Relaxed point defects in Sr3Si2As4 (C2/c)

Each is one defect in a periodic cell, named by the atoms that it adds and removes. Nearby atoms may have rearranged, and its site needn't be the most stable one. Unless it was free, the lattice is the bulk crystal's, which may come from another functional.

One Si vacancy (As24Si11Sr18, charge +4), relaxed in r2SCAN:
53
Lattice="0.6418 -8.4494 6.2528 0.6418 8.4494 6.2528 -13.218 0 6.2625" pbc="T T T"
Sr -1.05 0.908 1.467
As -0.509 1.358 4.548
Sr -3.052 -0.894 4.591
Sr -7.54 -1.051 4.749
As -5.324 1.188 4.705
Sr -3.058 3.205 4.681
As -0.836 -3.334 4.881
Si -1.803 -3.102 6.942
Si -5.982 5.406 7.261
As -2.58 -5.198 7.483
As -2.595 -1.165 7.727
Sr -0.437 1.162 7.729
As -7.074 3.289 7.674
As -2.665 7.256 7.747
Sr -5.005 0.971 7.821
Sr -5.059 -3.184 7.878
As -11.883 -1.156 7.877
As -7.327 -1.162 7.897
Sr -9.5 0.984 7.915
As -2.814 3.303 7.951
Sr -0.351 5.25 7.954
As -7.443 -5.116 8.125
Si -3.931 5.394 8.393
Si -8.567 -3.026 8.514
As 0.144 -3.293 9.795
Si -3.352 3.03 10.301
Si -12.355 3.162 10.39
Si -7.986 -5.37 10.461
As -4.414 5.132 10.738
Sr -11.568 -5.254 10.788
As -9.134 -3.284 10.865
Sr -2.423 -1.012 10.896
As 0.01 1.075 10.861
As -4.579 1.16 10.916
As -9.242 -7.254 11.043
Sr -11.595 -1.08 10.965
Sr -6.944 -0.963 11.005
Sr -6.889 3.178 10.983
As -9.328 1.132 11.076
As -4.811 -3.292 11.175
As -9.283 5.193 11.265
Si -1.287 2.94 11.403
Si -5.924 -5.389 11.576
Si -10.381 3.114 11.609
Si -9.946 5.425 13.579
As -11.11 3.309 13.865
As -6.591 -1.164 14.117
Sr -4.369 1.039 14.07
Sr -8.752 -3.239 14.188
Sr -8.801 1.049 14.155
As -11.883 -4.543 14.285
As -11.632 -2.053 14.466
Sr -10.761 -0.957 17.342

One Si vacancy (As24Si11Sr18, charge -2), relaxed in r2SCAN:
53
Lattice="0.6418 -8.4494 6.2528 0.6418 8.4494 6.2528 -13.218 0 6.2625" pbc="T T T"
Sr -0.906 0.994 1.565
As -0.635 1.184 4.636
Sr -7.654 -1.091 4.704
Sr -2.965 -0.92 4.676
As -5.377 1.157 4.708
Sr -2.935 3.182 4.714
As -0.809 -3.204 4.832
As -0.619 5.071 4.769
Si -1.916 -5.257 5.382
Si -0.88 -2.6 7.207
Si -6.025 5.39 7.259
As -7.176 3.312 7.615
As -2.054 -4.775 7.735
As -11.804 -1.199 7.707
Sr -4.845 -3.19 7.8
As -7.251 -1.199 7.83
As -2.59 -1.047 7.764
Sr -9.58 0.991 7.821
Sr -4.924 0.988 7.841
Sr -0.358 1.122 7.766
Sr -0.331 5.248 7.834
As -2.743 7.31 7.83
As -7.374 -5.158 8.015
As -11.86 2.987 8.021
As -2.822 3.334 8.133
Si -8.546 -3.062 8.361
Si -3.967 5.423 8.437
Si -12.672 3.166 10.226
Si -8.007 -5.429 10.343
Si -3.351 3.075 10.467
As -9.131 -3.32 10.691
As -4.536 5.172 10.777
As -9.258 -7.327 10.891
Sr -2.213 -1.136 10.898
Sr -11.629 -1.03 10.864
Sr -6.975 -0.986 10.946
Sr -6.983 3.16 10.927
As -9.316 1.117 10.998
As -4.589 1.156 10.977
As -0.127 1.243 10.96
As -9.449 5.114 11.087
Sr -11.595 -5.244 11.161
As -4.817 -3.32 11.175
Si -5.968 -5.408 11.534
Si -10.65 3.011 11.465
Si -9.961 5.349 13.431
As -11.945 -1.572 13.931
As -11.076 3.267 13.866
Sr -9.181 -3.232 14.058
As -6.687 -1.197 14.068
Sr -8.94 1.025 14.06
Sr -4.365 0.985 14.082
Sr -11.133 -1.103 17.082

One Si vacancy (As24Si11Sr18, charge -4), relaxed in r2SCAN:
53
Lattice="0.6418 -8.4494 6.2528 0.6418 8.4494 6.2528 -13.218 0 6.2625" pbc="T T T"
Sr -0.996 1.002 1.562
Sr -2.945 3.193 4.54
As -0.588 1.24 4.649
As -0.598 5.17 4.579
Sr -7.602 -1.069 4.694
As -5.346 1.132 4.744
As -0.747 -3.284 4.793
Sr -2.835 -1.017 4.772
Si -1.93 -5.253 5.457
Si -6.012 5.386 7.264
As -7.157 3.297 7.624
As -2.649 -5.367 7.69
Sr -4.796 -3.194 7.801
Si -0.336 -2.639 7.824
As -11.821 -1.177 7.758
As -7.265 -1.193 7.829
Sr -9.615 1.018 7.812
Sr -0.355 1.106 7.814
Sr -0.353 5.221 7.815
As -2.48 -1.102 7.86
Sr -4.862 0.943 7.851
As -2.743 7.272 7.881
As -7.404 -5.152 8.015
As -2.836 3.3 8.076
Si -8.549 -3.063 8.373
Si -3.952 5.384 8.439
Si -12.632 3.2 10.184
Si -7.98 -5.425 10.344
Si -3.307 3.051 10.45
As -9.114 -3.321 10.71
As -4.515 5.155 10.776
As -9.217 -7.316 10.894
Sr -2.249 -1.074 10.936
Sr -6.961 -0.971 10.946
As -9.308 1.156 10.933
Sr -6.96 3.162 10.945
Sr -11.676 -1.08 10.956
As -4.615 1.157 10.958
As -0.112 1.238 10.978
Sr -11.62 -5.255 11.096
As -9.405 5.156 11.115
As -4.808 -3.321 11.18
Si -10.612 3.052 11.442
Si -5.939 -5.426 11.547
Si -9.968 5.385 13.453
As -11.085 3.301 13.813
As -11.441 -1.1 14.036
Sr -9.057 0.945 14.039
Sr -9.122 -3.194 14.09
As -6.655 -1.194 14.062
Sr -4.306 1.017 14.079
As -11.277 -5.363 14.201
Sr -11.083 -1.016 17.122

One Si vacancy (As24Si11Sr18, charge +1, atomic moments summing to 0.3 μB), loosely relaxed in r2SCAN:
53
Lattice="0.6418 -8.4494 6.2528 0.6418 8.4494 6.2528 -13.218 0 6.2625" pbc="T T T"
Sr -0.977 1.001 1.548
As -0.558 5.155 4.498
Sr -7.59 -1.056 4.689
Sr -2.972 -0.941 4.681
As -5.344 1.179 4.704
As -0.574 1.163 4.681
Sr -2.976 3.19 4.674
As -0.799 -3.282 4.853
Si -1.92 -5.386 5.243
Si -1.263 -2.978 7.19
Si -5.991 5.447 7.235
As -2.394 -5.054 7.596
As -7.112 3.347 7.629
Sr -4.914 -3.114 7.819
As -11.812 -1.11 7.772
As -7.303 -1.109 7.826
As -2.512 -1.115 7.797
Sr -4.944 1.003 7.814
Sr -9.55 1.103 7.812
Sr -0.442 1.239 7.798
Sr -0.336 5.338 7.793
As -2.706 7.343 7.833
As -2.811 3.368 8.013
As -7.365 -5.062 8.05
Si -8.543 -2.987 8.396
Si -3.944 5.461 8.409
Si -12.619 3.084 10.335
Si -7.981 -5.38 10.374
Si -3.346 3.067 10.359
As -9.128 -3.278 10.736
As -4.476 5.162 10.748
As -9.225 -7.295 10.896
Sr -11.572 -5.272 10.949
Sr -11.596 -1.085 10.875
Sr -2.315 -1.068 10.944
Sr -6.95 -0.944 10.939
As -0.051 1.145 10.925
As -4.58 1.175 10.928
Sr -6.943 3.189 10.922
As -9.348 1.136 10.997
As -9.427 5.144 11.11
As -4.808 -3.29 11.154
Si -5.932 -5.383 11.536
Si -10.582 3.052 11.518
Si -9.947 5.426 13.463
As -11.09 3.334 13.867
Sr -8.916 -3.181 14.046
Sr -8.794 1.152 14.048
As -6.621 -1.12 14.055
Sr -4.304 1.103 14.067
As -11.383 -5.131 14.233
As -12.326 -2.819 14.583
Sr -10.944 -0.991 17.224

One Si vacancy (As24Si11Sr18, charge -1, atomic moments summing to 0.4 μB), loosely relaxed in r2SCAN:
53
Lattice="0.6418 -8.4494 6.2528 0.6418 8.4494 6.2528 -13.218 0 6.2625" pbc="T T T"
Sr -0.903 1.015 1.555
As -0.588 1.167 4.641
Sr -7.641 -1.063 4.7
Sr -2.975 -0.928 4.672
As -5.376 1.16 4.711
Sr -2.946 3.169 4.714
As -0.883 -3.269 4.806
As -0.659 5.084 4.827
Si -1.958 -5.342 5.31
Si -1.029 -2.785 7.17
Si -5.988 5.419 7.245
As -7.137 3.33 7.625
As -2.209 -4.911 7.674
As -11.812 -1.162 7.73
Sr -4.871 -3.143 7.8
As -7.284 -1.135 7.828
As -2.548 -1.083 7.765
Sr -4.92 0.989 7.83
Sr -9.617 1.079 7.833
Sr -0.338 1.094 7.764
As -2.719 7.325 7.838
Sr -0.333 5.261 7.86
As -7.343 -5.101 8.037
As -2.809 3.32 8.099
Si -8.533 -3.018 8.372
Si -3.936 5.428 8.428
Si -12.698 3.209 10.331
Si -8.001 -5.405 10.36
Si -3.384 3.043 10.419
As -9.13 -3.296 10.699
As -4.525 5.158 10.761
As -9.268 -7.302 10.902
Sr -11.63 -1.106 10.889
Sr -2.24 -1.144 10.918
Sr -6.97 -0.962 10.941
As -0.096 1.192 10.942
Sr -6.977 3.165 10.92
As -9.367 1.122 11.017
As -4.614 1.136 10.955
Sr -11.606 -5.225 11.091
As -9.435 5.128 11.101
As -4.819 -3.311 11.158
Si -5.956 -5.398 11.534
Si -10.642 3.043 11.503
Si -9.945 5.39 13.447
As -11.976 -2.145 13.947
As -11.057 3.296 13.891
Sr -8.996 -3.184 14.032
As -6.619 -1.144 14.063
Sr -8.82 1.117 14.066
Sr -4.279 1.071 14.068
As -11.334 -5.145 14.293
Sr -11.119 -1.132 17.099

One Si vacancy (As24Si11Sr18, charge -3, atomic moments summing to 0.4 μB), relaxed in r2SCAN:
53
Lattice="0.6418 -8.4494 6.2528 0.6418 8.4494 6.2528 -13.218 0 6.2625" pbc="T T T"
Sr -0.994 0.993 1.561
Sr -2.965 3.182 4.541
Sr -7.602 -1.083 4.692
As -0.591 1.253 4.652
Sr -2.853 -1 4.775
As -5.344 1.116 4.761
As -0.713 -3.255 5.054
Si -1.931 -5.269 5.515
Si -6.018 5.38 7.262
As -7.146 3.284 7.63
As -2.671 -5.411 7.723
As -11.834 -1.191 7.741
Sr -4.802 -3.218 7.811
Si -0.34 -2.453 7.843
As -7.25 -1.204 7.829
Sr -9.594 0.996 7.797
Sr -0.352 1.16 7.816
Sr -0.351 5.242 7.824
As -2.419 -1.126 7.903
Sr -4.856 0.944 7.859
As -2.729 7.256 7.9
As -7.415 -5.165 8.011
As -2.816 3.305 8.09
Si -8.544 -3.069 8.376
Si -3.961 5.377 8.446
Si -12.628 3.178 10.114
Si -7.981 -5.437 10.343
As 0.007 -3.248 10.539
Si -3.289 3.062 10.471
As -9.113 -3.329 10.709
As -4.506 5.156 10.786
As -9.218 -7.332 10.879
Sr -11.659 -1.057 10.916
Sr -6.962 -0.976 10.946
As -9.323 1.164 10.931
Sr -6.961 3.165 10.946
Sr -2.27 -1.049 10.982
As -4.603 1.165 10.96
As -0.111 1.249 10.977
Sr -11.603 -5.265 11.092
As -9.415 5.158 11.106
As -4.81 -3.328 11.181
Si -10.632 3.063 11.419
Si -5.939 -5.437 11.551
Si -9.961 5.378 13.446
As -11.107 3.306 13.797
As -11.492 -1.119 13.998
Sr -9.062 0.947 14.033
Sr -9.115 -3.218 14.081
As -6.669 -1.204 14.062
Sr -4.327 0.995 14.095
As -11.249 -5.411 14.161
Sr -11.065 -0.996 17.121

One As vacancy (As23Si12Sr18, charge +3), relaxed in r2SCAN:
53
Lattice="0.6418 -8.4494 6.2528 0.6418 8.4494 6.2528 -13.218 0 6.2625" pbc="T T T"
Sr -0.972 0.905 1.56
As -0.539 5.1 4.417
Sr -3.044 -0.895 4.642
Sr -7.582 -1.081 4.716
As -0.583 1.126 4.702
As -5.36 1.177 4.725
As -0.802 -3.277 4.764
Sr -3.01 3.161 4.804
Si -1.868 -5.411 5.234
Si -1.437 -2.811 6.983
Si -6.005 5.43 7.272
As -2.311 -5.047 7.646
As -11.845 -1.171 7.747
As -7.121 3.32 7.654
As -2.579 -1.025 7.775
Sr -9.544 1.023 7.808
Sr -5.015 1.005 7.842
Sr -0.516 1.316 7.819
Sr -0.401 5.302 7.8
As -2.726 7.317 7.823
Sr -4.916 -3.118 7.865
As -7.311 -1.141 7.858
As -7.348 -5.059 8.083
As -2.854 3.357 8.083
Si -0.022 -3.875 8.406
Si -8.551 -3.007 8.426
Si -3.969 5.452 8.458
Si -7.981 -5.39 10.396
Si -12.543 2.994 10.398
Si -3.35 3.056 10.424
As -9.14 -3.293 10.769
Sr -11.59 -1.107 10.778
As -4.462 5.153 10.806
As -9.224 -7.312 10.902
Sr -11.548 -5.295 10.895
As -0.028 1.115 10.933
Sr -6.928 3.178 10.94
Sr -2.36 -1.055 10.958
Sr -6.942 -0.97 10.969
As -9.353 1.095 11.02
As -4.571 1.166 10.969
As -9.42 5.125 11.126
As -4.8 -3.301 11.195
Si -5.94 -5.388 11.558
Si -10.522 3.029 11.557
Si -9.945 5.386 13.48
As -11.114 3.304 13.866
Sr -8.857 -3.256 14.038
As -6.654 -1.154 14.089
Sr -4.35 1.05 14.103
Sr -8.733 1.17 14.061
As -11.401 -5.214 14.248
Sr -10.879 -0.982 17.269

One As vacancy (As23Si12Sr18, charge -1), relaxed in r2SCAN:
53
Lattice="0.6418 -8.4494 6.2528 0.6418 8.4494 6.2528 -13.218 0 6.2625" pbc="T T T"
Sr -0.907 1.029 1.656
As -0.424 5.023 4.31
Sr -7.65 -1.06 4.712
Sr -2.989 -0.968 4.697
As -5.379 1.169 4.713
Sr -2.94 3.165 4.692
As -0.876 -3.29 4.832
As -0.703 1.081 4.777
Si -1.962 -5.373 5.307
Si -1.289 -2.973 7.245
Si -6.017 5.403 7.273
As -2.44 -5.098 7.646
As -7.188 3.321 7.642
Sr -0.353 5.271 7.726
Sr -4.942 -3.186 7.826
As -11.839 -1.156 7.813
As -7.312 -1.163 7.845
As -2.653 -1.148 7.811
Sr -4.965 0.98 7.824
Sr -0.367 1.075 7.845
As -2.715 7.296 7.817
Sr -9.584 1.002 7.909
As -2.828 3.325 8.044
As -7.425 -5.136 8.062
Si -8.573 -3.042 8.399
Si -3.956 5.414 8.429
Si -12.557 2.846 10.118
Si -8.008 -5.379 10.397
Si -3.369 3.047 10.388
As -9.141 -3.285 10.745
Sr -11.635 -5.201 10.776
As -4.522 5.137 10.766
Sr -2.274 -1.104 10.917
As -4.591 1.142 10.941
As -9.28 -7.229 11.027
Sr -11.632 -1.037 11.011
Sr -6.961 -0.978 10.971
As -9.277 1.128 10.996
As -0.07 1.181 11.03
Sr -6.977 3.165 10.971
As -9.45 5.108 11.129
As -4.804 -3.313 11.192
Si -10.628 2.981 11.49
Si -5.96 -5.392 11.559
Si -9.972 5.4 13.463
As -11.088 3.319 13.856
Sr -9.1 -3.169 14.085
As -6.638 -1.173 14.083
As -11.278 -0.974 14.111
Sr -8.955 0.983 14.098
Sr -4.32 1.056 14.074
Si -12.34 -3.11 14.461
Sr -10.99 -0.995 17.184

One interstitial Sr atom (As24Si12Sr19, charge +2), loosely relaxed in r2SCAN:
55
Lattice="0.6418 -8.4494 6.2528 0.6418 8.4494 6.2528 -13.218 0 6.2625" pbc="T T T"
Sr -0.968 0.963 1.543
As -0.518 5.115 4.478
As -0.631 1.121 4.643
Sr -2.945 3.191 4.635
As -5.338 1.332 4.658
Sr -2.725 -0.993 4.79
As -0.813 -3.357 4.87
Si -1.902 -5.474 5.251
Sr -8.538 -1.188 5.252
Si -1.356 -3.049 7.216
Si -6.014 5.365 7.245
As -2.482 -5.137 7.572
As -7.153 3.302 7.611
As -11.758 -1.134 7.693
Sr -4.985 0.951 7.723
As -2.578 -1.163 7.831
Sr -0.301 1.034 7.8
Sr -0.31 5.291 7.776
Sr -4.939 -3.116 7.862
As -7.289 -1.108 7.906
Sr -9.637 1.206 7.933
As -2.788 7.257 7.912
As -7.418 -5.107 8.001
As -2.727 3.192 7.956
Si -8.557 -3.023 8.36
Si 0.675 -3.05 8.391
Si -3.856 5.187 8.352
Sr -5.241 7.294 9.743
Si -8.002 -5.35 10.333
Si -3.262 2.847 10.307
Si -12.635 3.008 10.353
As -9.153 -3.276 10.668
As -4.6 1.04 10.809
As -4.317 4.883 10.819
Sr -11.622 -5.243 10.948
Sr -11.569 -1.1 10.898
Sr -6.966 3.131 10.899
As -9.312 -7.152 10.981
Sr -2.316 -1.106 10.954
Sr -6.99 -0.985 10.959
As -9.327 1.092 11.03
As -0.04 1.095 10.96
As -9.572 4.958 11.028
As -4.787 -3.264 11.194
Si -5.977 -5.313 11.528
Si -10.638 2.921 11.555
Si -9.975 5.36 13.424
Sr -4.302 1.372 13.834
As -11.103 3.305 13.889
Sr -9.001 -3.196 13.995
As -11.305 -1.177 14.04
As -6.671 -1.171 14.046
Sr -8.953 0.993 14.123
As -11.435 -5.149 14.286
Sr -11.047 -0.982 17.129

One interstitial Si atom (As24Si13Sr18, charge +2, atomic moments summing to 0.9 μB), loosely relaxed in r2SCAN:
55
Lattice="0.6418 -8.4494 6.2528 0.6418 8.4494 6.2528 -13.218 0 6.2625" pbc="T T T"
Sr -0.993 0.965 1.539
As -0.487 5.06 4.503
As -0.606 1.088 4.578
Sr -7.671 -1.055 4.67
As -5.38 1.118 4.707
Sr -2.986 3.051 4.673
Sr -2.961 -0.966 4.794
As -0.765 -3.26 4.911
Si -2.016 -5.236 5.33
Si -6.015 5.438 7.224
Si -1.345 -3.03 7.263
Sr -0.106 1.142 7.578
As -7.141 3.346 7.626
As -2.516 -5.109 7.652
Sr -5.113 1.012 7.742
As -11.854 -1.136 7.753
As -7.343 -1.142 7.82
Sr -9.611 1.088 7.801
Sr -4.984 -3.137 7.859
Sr -0.325 5.287 7.886
As -7.418 -5.133 8.005
As -2.576 -1.08 7.99
As -2.678 7.365 7.972
As -2.836 3.329 8.065
Si 0.69 -3.052 8.42
Si -8.571 -3.042 8.371
Si -3.984 5.511 8.433
Si -2.395 0.841 9.604
Si -8.01 -5.434 10.339
Si -12.577 2.988 10.33
Si -3.387 3.272 10.375
As -9.139 -3.343 10.704
As -4.584 5.266 10.776
As -9.276 -7.303 10.912
Sr -11.584 -5.283 10.887
Sr -11.52 -1.097 10.893
Sr -7.014 -1.039 10.922
As -9.278 1.138 10.945
As -4.396 1.148 10.89
As -0.358 1.166 10.861
Sr -6.975 3.188 10.941
As -4.844 -3.38 11.135
As -9.426 5.113 11.107
Sr -2.341 -1.572 11.241
Si -5.981 -5.447 11.533
Si -10.532 3.014 11.501
Si -9.963 5.43 13.443
As -11.071 3.337 13.85
Sr -8.95 -3.165 14.037
As -6.59 -1.11 14.005
As -11.305 -1.172 14.073
Sr -8.927 0.968 14.053
Sr -4.324 1.079 14.121
As -11.429 -5.142 14.238
Sr -10.925 -1.034 17.161

One interstitial Si atom (As24Si13Sr18, charge +4), loosely relaxed in r2SCAN:
55
Lattice="0.6418 -8.4494 6.2528 0.6418 8.4494 6.2528 -13.218 0 6.2625" pbc="T T T"
Sr -1.009 0.915 1.445
As -0.651 1.161 4.511
Sr -3.046 3.203 4.612
Sr -7.548 -1.08 4.677
Sr -2.992 -0.986 4.702
As -5.306 1.138 4.745
As -0.817 -3.447 4.81
Si -1.303 -3.279 7.124
Si -6.013 5.436 7.227
As -2.549 -5.251 7.473
Sr -0.351 1.515 7.526
As -7.099 3.336 7.653
As -7.266 -1.164 7.827
As -11.825 -1.104 7.837
Sr -9.468 1.043 7.796
Sr -5.002 1.016 7.837
Sr -0.36 5.393 7.776
Sr -4.982 -3.197 7.864
As -2.846 3.381 7.937
As -2.71 7.371 7.929
As -7.429 -5.103 8.047
As -2.251 -1.223 7.969
Si 0.702 -3.336 8.325
Si -8.537 -3.014 8.432
Si -3.964 5.465 8.395
Si -0.275 -1.029 9.36
Si -12.417 2.822 10.231
Si -3.469 3.033 10.238
Si -7.966 -5.4 10.38
As 0.062 -3.1 10.652
As -0.067 0.978 10.735
As -4.473 5.138 10.735
Sr -11.5 -5.322 10.819
As -9.127 -3.313 10.768
As -9.181 -7.303 10.913
Sr -11.584 -1.09 10.91
Sr -7.02 -0.965 10.933
As -4.664 1.177 10.924
As -9.408 1.17 10.969
Sr -6.964 3.186 10.959
As -4.886 -3.349 11.12
Sr -2.756 -1.147 11.231
As -9.37 5.147 11.169
Si -1.451 2.977 11.375
Si -5.947 -5.447 11.57
Si -10.5 3.112 11.578
Si -9.93 5.471 13.518
As -11.095 3.391 13.865
As -6.624 -1.135 14.034
Sr -8.89 -3.19 14.073
Sr -8.878 1.036 14.07
Sr -4.425 1.101 14.126
As -11.31 -5.282 14.17
As -11.568 -1.144 14.205
Sr -10.671 -0.97 17.314

One interstitial Si atom (As24Si13Sr18, charge -2), loosely relaxed in r2SCAN:
55
Lattice="0.6418 -8.4494 6.2528 0.6418 8.4494 6.2528 -13.218 0 6.2625" pbc="T T T"
Sr -0.915 1.056 1.605
As -0.525 5.143 4.526
Sr -7.57 -1.234 4.563
As -5.26 1.1 4.652
As -0.575 1.182 4.733
Sr -2.977 3.167 4.708
Sr -2.899 -0.907 4.773
As -0.772 -3.316 4.938
Si -1.956 -5.398 5.266
As -7.761 2.804 7.131
Si -1.371 -3.012 7.266
Si -5.828 5.738 7.26
As -2.506 -5.1 7.618
Sr -4.983 -3.108 7.791
As -7.382 -1.157 7.803
Sr -9.761 0.888 7.839
Sr -5.193 1.219 7.833
As -11.951 -1.2 7.873
As -2.589 -1.121 7.882
Sr -0.354 1.076 7.874
Sr -0.336 5.26 7.876
As -2.453 7.453 7.921
As -7.445 -5.096 8.005
As -2.813 3.421 7.99
Si -8.58 -3.046 8.424
Si 0.675 -3.038 8.436
Si -3.795 5.636 8.419
Si -6.538 4.071 8.633
Si -8.012 -5.488 10.313
Si -3.364 3.089 10.318
Si -12.57 3.072 10.424
As -9.072 -3.366 10.778
As -4.334 5.225 10.809
As -9.251 -7.404 10.868
Sr -6.962 -0.991 10.889
As -4.51 1.148 10.919
Sr -11.527 -5.302 11.002
Sr -11.585 -1.125 11.005
Sr -2.337 -1.08 11.031
As -9.382 1.106 10.976
As -0.054 1.163 10.992
As -4.823 -3.355 11.217
Sr -6.98 3.054 11.237
As -9.399 5.129 11.25
Si -5.956 -5.502 11.392
Si -10.533 3.041 11.595
Si -10.012 5.401 13.558
As -6.555 -0.846 13.922
As -11.112 3.287 13.939
Sr -8.766 -3.165 14.147
As -11.298 -1.165 14.133
Sr -8.982 0.964 14.073
Sr -4.24 1.143 14.06
As -11.346 -5.088 14.35
Sr -10.922 -1.012 17.239

One interstitial Si atom (As24Si13Sr18, charge -4), relaxed in r2SCAN:
55
Lattice="0.6418 -8.4494 6.2528 0.6418 8.4494 6.2528 -13.218 0 6.2625" pbc="T T T"
Sr -0.986 1.023 1.609
As -0.546 5.126 4.532
Sr -7.535 -1.153 4.638
Sr -2.954 -0.98 4.744
As -5.338 1.074 4.674
As -0.616 1.158 4.718
As -0.812 -3.359 4.93
Sr -3.066 3.213 5.025
Si -2.006 -5.46 5.263
Si -1.421 -3.062 7.262
As -7.705 3.234 7.453
As -2.52 -5.155 7.654
Sr -4.975 -3.195 7.818
As -11.809 -1.123 7.814
As -7.363 -1.138 7.774
Sr -9.634 1.01 7.771
Sr -4.974 1.04 7.819
Si -4.981 3.999 7.814
As -2.582 7.409 7.833
As -2.585 -1.139 7.863
Sr -0.313 1.009 7.867
Sr -0.215 5.344 7.863
As -7.425 -5.156 7.986
As -2.244 3.235 8.189
Si -8.525 -3.062 8.377
Si 0.633 -3.037 8.417
Si -3.401 5.411 8.681
Si -3.439 3.004 10.322
Si -7.936 -5.461 10.379
Si -12.619 3.047 10.388
Sr -6.881 3.212 10.61
As -9.132 -3.359 10.71
As -9.232 -7.361 10.888
As -4.895 -3.259 10.912
Sr -6.99 -0.98 10.892
As -9.328 1.157 10.921
Sr -11.581 -5.329 10.951
Sr -2.412 -1.153 11
Sr -11.581 -1.103 10.95
As -4.608 1.076 10.964
As -0.072 1.089 11.003
As -4.407 5.187 10.972
As -9.398 5.126 11.107
Si -10.543 3.047 11.513
Si -5.859 -5.444 11.574
Si -5.913 -3.037 13.199
Si -9.937 5.413 13.475
As -11.077 3.333 13.873
Sr -9.086 -3.108 14.028
Sr -8.96 1.025 14.031
As -11.354 -1.123 14.089
As -6.722 -1.038 14.059
Sr -4.332 1.099 14.072
As -11.445 -5.116 14.28
Sr -10.94 -0.985 17.206

One interstitial Si atom (As24Si13Sr18, charge +3, atomic moments summing to 0.5 μB), relaxed in r2SCAN:
55
Lattice="0.6418 -8.4494 6.2528 0.6418 8.4494 6.2528 -13.218 0 6.2625" pbc="T T T"
Sr -0.988 0.964 1.528
As -0.484 5.053 4.545
As -0.621 1.072 4.558
Sr -7.698 -1.059 4.676
As -5.385 1.112 4.687
Sr -2.988 3.045 4.69
Sr -2.985 -0.944 4.779
As -0.804 -3.245 5.014
Si -2.043 -5.237 5.351
Si -6.012 5.423 7.209
Si -1.269 -3.047 7.366
Sr -0.032 1.174 7.528
As -7.146 3.348 7.61
As -2.519 -5.076 7.669
Sr -5.168 1.01 7.717
As -11.858 -1.133 7.757
As -7.349 -1.144 7.82
Sr -9.608 1.087 7.809
Sr -5.029 -3.137 7.891
Sr -0.307 5.288 7.895
As -7.424 -5.138 7.994
As -2.578 -1.039 7.98
As -2.68 7.363 7.98
As -2.827 3.31 8.057
Si -8.574 -3.044 8.365
Si -3.99 5.509 8.434
Si 0.759 -3.053 8.486
Si -2.386 0.904 9.436
Si -8.016 -5.437 10.329
Si -12.584 2.974 10.347
Si -3.394 3.282 10.377
As -9.138 -3.348 10.696
As -4.336 1.097 10.827
As -0.406 1.157 10.803
As -4.587 5.247 10.777
As -9.284 -7.297 10.921
Sr -11.581 -5.273 10.883
Sr -11.503 -1.101 10.889
Sr -7.025 -1.04 10.917
Sr -6.998 3.178 10.933
As -9.287 1.133 10.958
As -4.838 -3.385 11.127
As -9.441 5.108 11.099
Sr -2.357 -1.572 11.275
Si -5.987 -5.452 11.518
Si -10.537 3.011 11.516
Si -9.958 5.439 13.436
As -11.049 3.351 13.87
Sr -8.947 -3.171 14.031
As -6.57 -1.122 14.001
As -11.289 -1.171 14.082
Sr -8.913 0.969 14.062
Sr -4.338 1.078 14.108
As -11.422 -5.151 14.261
Sr -10.914 -1.027 17.169

One interstitial Si atom (As24Si13Sr18, charge +1, atomic moments summing to 0.4 μB), loosely relaxed in r2SCAN:
55
Lattice="0.6418 -8.4494 6.2528 0.6418 8.4494 6.2528 -13.218 0 6.2625" pbc="T T T"
Sr -0.99 0.959 1.557
As -0.489 5.062 4.485
As -0.591 1.102 4.602
Sr -7.647 -1.071 4.669
As -5.379 1.127 4.73
Sr -2.988 3.08 4.653
Sr -2.951 -0.985 4.792
As -0.776 -3.303 4.892
Si -2.005 -5.309 5.298
Si -1.383 -3.078 7.246
Si -6.031 5.485 7.23
As -2.523 -5.163 7.622
Sr -0.205 1.129 7.634
As -7.127 3.364 7.641
Sr -4.955 -3.134 7.833
As -11.839 -1.146 7.768
As -7.333 -1.14 7.818
Sr -5.031 1.028 7.779
Sr -9.597 1.085 7.796
As -2.528 -1.121 7.945
Sr -0.351 5.304 7.884
As -7.415 -5.132 8.02
As -2.89 3.46 8.002
As -2.687 7.425 7.968
Si 0.668 -3.061 8.39
Si -8.561 -3.042 8.38
Si -3.998 5.563 8.408
Si -2.37 0.875 9.635
Si -12.569 2.997 10.322
Si -3.37 3.224 10.304
Si -8.008 -5.434 10.351
As -9.144 -3.344 10.713
As -4.556 5.248 10.76
As -9.268 -7.314 10.91
Sr -11.6 -5.304 10.897
Sr -11.535 -1.099 10.911
Sr -7.004 -1.023 10.914
As -9.276 1.142 10.936
As -4.422 1.14 10.941
As -0.282 1.094 10.937
Sr -6.938 3.175 10.945
As -4.859 -3.366 11.133
As -9.41 5.114 11.118
Sr -2.34 -1.568 11.238
Si -10.529 3.019 11.497
Si -5.979 -5.435 11.552
Si -9.959 5.417 13.457
As -11.099 3.336 13.836
Sr -8.96 -3.165 14.047
As -6.645 -1.084 14
Sr -8.959 0.981 14.049
As -11.32 -1.171 14.074
Sr -4.336 1.087 14.125
As -11.42 -5.147 14.228
Sr -10.935 -1.035 17.171
